Computed properties of BaPtGaPbGe (Aem2)

BaPtGaPbGe was modelled from BaPtGaSn2 (I4mm; itself a constructed crystal) by making a 1 + 1 superlattice of Sn and Ge (110) planes (on the ordered crystal's own axes), then replacing Sn by Pb.

How was it computed?
The geometry is from r2SCAN (our DFT code, 500 eV cutoff) under symmetry constraints. Values from the hybrid HSE06 (our DFT code) and PBEsol (our DFT code) follow a separate relaxation.

Computing times, on virtual CPUs of a shared AMD EPYC server
Method | k-points | One run
r2SCAN (our DFT code) | 6×6×5 | 3 min on 1 CPU
PBEsol (our DFT code) | 6×6×5 | 99 s on 1 CPU
LAK (VASP) | 6×6×5 | not given
TM (VASP) | 6×6×5 | not given
HSE06 (our DFT code) | 6×6×5 | 2.1 min on 8 CPUs
HSE12s (our DFT code) | 6×6×5 | 2.4 min on 8 CPUs
One run is the wall time to compute the 10-atom cell from scratch, at fixed geometry with those k-points, plus any analysis of its bands, orbitals and charges, which differs between methods.

HSE06 tends to make a metal's bands too wide and its moments too large, so a GGA is often nearer to measurement. The density of states is a broadened average over interpolated bands, and can be 20% or more from the value at the Fermi level itself.

What does the calculation predict?
Property | Method and value
Formation energy (eV/atom) | r2SCAN gives −0.651, HSE06 gives −0.653, PBEsol gives −0.610
Volume per atom (Å³) | r2SCAN gives 24.39, HSE06 gives 24.32, PBEsol gives 23.73
Bulk modulus (GPa) | r2SCAN gives 65, PBEsol gives 68
Density of states within 0.4 eV of E_F (states/eV per atom) | r2SCAN gives 0.37, HSE06 gives 0.31, PBEsol gives 0.38
Shear modulus (GPa) | r2SCAN gives 32, PBEsol gives 33
Debye temperature from elasticity (K) | r2SCAN gives 214, PBEsol gives 216

It has no band gap in r2SCAN. It has none in HSE06 or HSE12s either.

What is known of its stability?
At 0 K, PBEsol finds no imaginary vibration at the zone centre.

Where are the atoms?
The crystal is orthorhombic (Aem2). Its primitive cell in fractional coordinates:
a, b, c = 6.293, 6.293, 6.817 Å; α, β, γ = 90°, 90°, 115.38°
Ga 0.5919 0.4081 0.022
Ga 0.0919 0.9081 0.478
Ge 0.4958 0.0042 0.25
Ge 0.9958 0.5042 0.25
Pb 0.997 0.503 0.75
Pb 0.497 0.003 0.75
Ba 0.9989 0.0011 0.008
Ba 0.4989 0.5011 0.492
Pt 0.3577 0.6423 0.0377
Pt 0.8577 0.1423 0.4623